Relaxed surfaces of NbAs (I41md)

Miller indices refer to the conventional cell with roughly a = 3.5 Å, c = 11.7 Å. A slab's termination, or an adsorbate's site, needn't be the most stable one. Unless it was free, the lattice is the bulk crystal's, which may come from another functional.

A (110) slab (12 As and 12 Nb atoms), relaxed in r2SCAN:
24
Lattice="4.8906 0 0 -2.4453 5.8816 0 0 0 28.2292" pbc="T T F"
As 1.152 1.923 7.267
Nb 3.608 2.865 7.633
As 0.02 4.973 8.44
Nb 0.024 0.034 8.706
Nb 1.233 2.94 9.776
As 3.707 1.96 9.923
Nb -0.003 5.842 11.011
As 2.44 4.885 11.075
As 1.228 1.96 12.268
Nb -1.213 2.944 12.309
As 0.018 4.92 13.485
Nb -2.43 5.878 13.516
As 3.686 1.979 14.744
Nb 1.238 2.937 14.713
Nb 2.455 0.003 15.92
As 2.451 4.901 15.961
As 1.217 1.945 17.155
Nb 3.665 2.901 17.218
As 0.039 4.9 18.306
Nb 0.01 -0.001 18.453
Nb 1.247 2.975 19.523
As 3.688 2.032 19.789
Nb -0.06 5.805 20.596
As 2.375 4.863 20.963

A (107) slab (14 As and 14 Nb atoms), relaxed in r2SCAN with the first 12 atoms held:
28
Lattice="3.4582 0 0 -1.7291 13.457 0 0 0 24.3408" pbc="T T F"
As 0 10.665 10.413
Nb 1.729 12.643 10.527
As 1.729 3.159 10.791
Nb 0 5.137 10.905
As 0 7.555 11.924
Nb 1.729 9.532 12.039
As 1.729 0.048 12.302
Nb 0 2.026 12.416
As 0 4.444 13.436
Nb 1.729 6.422 13.55
As 0 10.395 13.814
Nb 1.729 12.373 13.928
As 1.729 3.182 7.127
As 1.729 9.43 7.661
Nb 0 4.877 8.033
Nb 0 11.245 8.018
As 1.729 0.222 8.747
Nb 0 2.237 9.012
As 1.729 6.358 9.241
Nb 0 8.301 9.375
As 0 1.33 14.97
Nb 1.729 3.353 15.079
Nb 1.729 9.313 15.347
As 0 7.389 15.39
Nb 1.729 0.062 16.38
Nb 1.729 5.761 16.447
As 1.729 11.621 16.517
As 0 3.949 17.11

A (114) slab (28 As and 28 Nb atoms), relaxed in r2SCAN with the first 20 atoms held:
56
Lattice="8.0306 0 0 -2.9784 9.3167 0 0 0 27.9415" pbc="T T F"
Nb 0.577 2.752 11.769
Nb -0.912 7.41 11.769
As 3.139 2.287 12.091
As 1.65 6.946 12.091
Nb 4.592 0.184 12.709
Nb 3.103 4.843 12.709
As 6.41 2.049 13.031
As 4.921 6.708 13.031
Nb 6.374 4.605 13.649
Nb 4.885 9.263 13.649
As 0.906 4.14 13.971
As -0.584 8.799 13.971
Nb 2.359 2.038 14.589
Nb 0.869 6.696 14.589
As 4.176 3.902 14.911
As 2.687 8.561 14.911
Nb 5.629 1.8 15.529
Nb 4.14 6.458 15.529
As 0.161 1.335 15.851
As -1.328 5.993 15.851
As 3.906 1.062 7.199
As 4.551 7.886 8.174
Nb 2.04 8.389 8.202
Nb 3.591 3.26 8.344
As 6.183 3.284 8.263
Nb 7.519 1.065 9.046
Nb 6.016 5.755 9.052
As -0.199 7.545 9.109
As 1.156 3.03 9.165
Nb 2.876 0.956 9.749
Nb 1.254 5.567 9.97
As 3.802 5.101 10.175
As 5.398 0.404 10.269
Nb 5.313 2.991 10.778
Nb 3.895 7.648 10.801
As 0.67 0.209 11.137
As -0.902 4.865 11.172
Nb 0.127 3.857 16.548
Nb -1.338 8.516 16.508
As 3.42 1.06 16.72
As 1.947 5.759 16.743
Nb 3.32 3.615 17.281
Nb 1.869 8.331 17.435
As 4.438 7.936 17.666
As 5.899 3.221 17.84
Nb 5.661 5.756 18.339
Nb 7.505 1.142 18.4
As -0.249 7.315 18.779
As 1.328 2.996 19.045
Nb 2.545 0.641 19.11
Nb 1.672 5.529 19.198
As 5.04 0.665 19.68
Nb 4.005 3.203 19.714
Nb 3.604 8.002 20.026
As 3.97 5.595 20.548
As -2.388 9.229 20.563
